Relaxed structures: Fm-3m KI(110) on R-3m KNdTe2(10-14)

4 cells of KI(110) on 3 of KNdTe2(10-14), with [1-10] along [20-2-1]; the film is strained by −1.7% and −2.2% in the plane and +1.8% along its normal. The learned potential PET-MAD placed the film on the substrate, for up to three pairs of terminations. DFT then relaxed up to 6 Å on each side of the interface, with the rest of the substrate held and the rest of the film rigid, and the same atoms of each slab alone.

The interface (32 I, 53 K, 21 Nd and 42 Te atoms), relaxed in r2SCAN+rVV10:
148
Lattice="0 9.6962 0 -13.7868 0 0 0 0 56" pbc="T T F"
Te -11.484 8.787 7.29
Te -6.888 8.787 7.29
Te -2.292 8.787 7.29
K -13.781 6.153 7.459
K -9.186 6.153 7.459
K -4.59 6.153 7.459
Te -11.488 3.461 7.617
Te -6.892 3.461 7.617
Te -2.297 3.461 7.617
Nd -13.784 1.187 7.701
Nd -9.188 1.187 7.701
Nd -4.592 1.187 7.701
Te -9.192 1.319 10.831
Te -4.596 1.319 10.831
Te -0.001 1.319 10.831
K -11.489 8.402 10.843
K -6.893 8.402 10.843
K -2.298 8.402 10.843
Nd -11.489 3.588 10.852
Nd -6.894 3.588 10.852
Nd -2.298 3.588 10.852
Te -9.196 5.808 10.984
Te -4.6 5.808 10.984
Te -0.004 5.808 10.984
Te -11.489 3.623 14.108
Te -6.893 3.623 14.108
Te -2.298 3.623 14.108
K -9.191 0.984 14.249
K -4.596 0.984 14.249
K 0 0.984 14.249
Nd -9.191 5.832 14.249
Nd -4.596 5.832 14.249
Nd 0 5.832 14.249
Te -11.489 8.041 14.39
Te -6.893 8.041 14.39
Te -2.298 8.041 14.39
Te -9.191 5.801 17.439
Te -4.596 5.801 17.439
Te 0 5.801 17.439
K -11.489 3.162 17.58
K -6.893 3.162 17.58
K -2.298 3.162 17.58
Nd -11.489 8.01 17.58
Nd -6.893 8.01 17.58
Nd -2.298 8.01 17.58
Te -9.191 0.523 17.721
Te -4.596 0.523 17.721
Te 0 0.523 17.721
Te -11.489 7.979 20.77
Te -6.893 7.979 20.77
Te -2.298 7.979 20.77
Nd -9.191 0.492 20.911
Nd -4.596 0.492 20.911
Nd 0 0.492 20.911
K -9.191 5.34 20.911
K -4.596 5.34 20.911
K 0 5.34 20.911
Te -11.489 2.701 21.052
Te -6.893 2.701 21.052
Te -2.298 2.701 21.052
Te -9.188 0.51 24.055
Te -0.017 0.507 24.15
Te -9.183 4.921 24.113
Te -4.575 0.506 24.154
Nd -11.524 2.685 24.232
Nd -6.853 2.685 24.243
K -11.518 7.583 24.219
K -6.862 7.587 24.256
Nd -2.296 2.718 24.359
Te -0.005 4.923 24.448
Te -4.59 4.925 24.473
K -2.294 7.57 24.463
Nd -9.194 5.082 27.084
K -9.205 0.12 27.363
Te -11.35 2.789 27.401
Te -7.026 2.791 27.429
Te -2.284 2.786 27.624
Nd -13.644 5.001 27.623
Nd -4.71 4.999 27.655
Te -11.392 7.151 27.669
K -13.656 0.123 27.764
K -4.69 0.117 27.777
Te -6.998 7.143 27.762
Te -2.28 7.013 28.15
I -12.675 4.519 30.847
K -9.071 4.017 30.896
I -5.528 4.489 30.872
K -9.022 8.711 30.868
K -2.208 4.316 31.056
K -2.159 9.052 31.11
I -12.487 9.389 31.068
I -5.597 9.367 31.114
I -9.061 1.779 33.434
I -9.064 6.548 33.436
I -2.168 1.906 33.533
K -12.515 2.021 33.492
K -5.611 2.01 33.515
K -12.517 6.845 33.456
K -5.607 6.831 33.476
I -2.17 6.716 33.586
I -12.506 4.335 36.037
K -9.06 4.335 36.037
I -5.613 4.335 36.037
K -2.166 4.335 36.037
I -12.506 9.183 36.037
K -9.06 9.183 36.037
I -5.613 9.183 36.037
K -2.166 9.183 36.037
K -12.506 1.911 38.56
I -9.06 1.911 38.56
K -5.613 1.911 38.56
I -2.166 1.911 38.56
K -12.506 6.759 38.56
I -9.06 6.759 38.56
K -5.613 6.759 38.56
I -2.166 6.759 38.56
I -12.506 4.335 41.084
K -9.06 4.335 41.084
I -5.613 4.335 41.084
K -2.166 4.335 41.084
I -12.506 9.183 41.084
K -9.06 9.183 41.084
I -5.613 9.183 41.084
K -2.166 9.183 41.084
K -12.506 1.911 43.607
I -9.06 1.911 43.607
K -5.613 1.911 43.607
I -2.166 1.911 43.607
K -12.506 6.759 43.607
I -9.06 6.759 43.607
K -5.613 6.759 43.607
I -2.166 6.759 43.607
I -12.502 4.337 46.118
I -5.609 4.337 46.118
I -12.502 9.185 46.118
I -5.609 9.185 46.118
K -9.056 4.337 46.164
K -2.162 4.337 46.164
K -9.056 9.185 46.164
K -2.162 9.185 46.164
K -12.508 1.91 48.531
K -5.615 1.91 48.531
K -12.508 6.758 48.531
K -5.615 6.758 48.531
I -9.062 1.915 48.647
I -2.169 1.915 48.647
I -9.062 6.763 48.647
I -2.169 6.763 48.647

The strained slab of Fm-3m KI(110) alone (32 I and 32 K atoms), relaxed in r2SCAN+rVV10:
64
Lattice="0 9.6962 0 -13.7868 0 0 0 0 30.72" pbc="T T F"
I -12.497 4.34 6.536
I -5.604 4.34 6.536
I -12.497 9.188 6.536
I -5.604 9.188 6.536
K -9.05 4.338 6.653
K -2.157 4.338 6.653
K -9.05 9.186 6.653
K -2.157 9.186 6.653
K -12.494 1.913 9.017
K -5.601 1.913 9.017
K -12.494 6.761 9.017
K -5.601 6.761 9.017
I -9.048 1.916 9.063
I -2.155 1.916 9.063
I -9.048 6.764 9.063
I -2.155 6.764 9.063
I -12.494 4.337 11.574
K -9.047 4.337 11.574
I -5.6 4.337 11.574
K -2.154 4.337 11.574
I -12.494 9.185 11.574
K -9.047 9.185 11.574
I -5.6 9.185 11.574
K -2.154 9.185 11.574
K -12.494 1.913 14.097
I -9.047 1.913 14.097
K -5.6 1.913 14.097
I -2.154 1.913 14.097
K -12.494 6.762 14.097
I -9.047 6.762 14.097
K -5.6 6.762 14.097
I -2.154 6.762 14.097
I -12.494 4.337 16.621
K -9.047 4.337 16.621
I -5.6 4.337 16.621
K -2.154 4.337 16.621
I -12.494 9.185 16.621
K -9.047 9.185 16.621
I -5.6 9.185 16.621
K -2.154 9.185 16.621
K -12.494 1.913 19.144
I -9.047 1.913 19.144
K -5.6 1.913 19.144
I -2.154 1.913 19.144
K -12.494 6.762 19.144
I -9.047 6.762 19.144
K -5.6 6.762 19.144
I -2.154 6.762 19.144
I -12.49 4.339 21.655
K -9.043 4.339 21.701
I -5.596 4.339 21.655
K -2.15 4.339 21.701
I -12.49 9.187 21.655
K -9.043 9.187 21.701
I -5.596 9.187 21.655
K -2.15 9.187 21.701
K -12.496 1.913 24.068
K -5.602 1.913 24.068
K -12.496 6.761 24.068
K -5.602 6.761 24.068
I -9.049 1.917 24.184
I -2.156 1.917 24.184
I -9.049 6.765 24.184
I -2.156 6.765 24.184
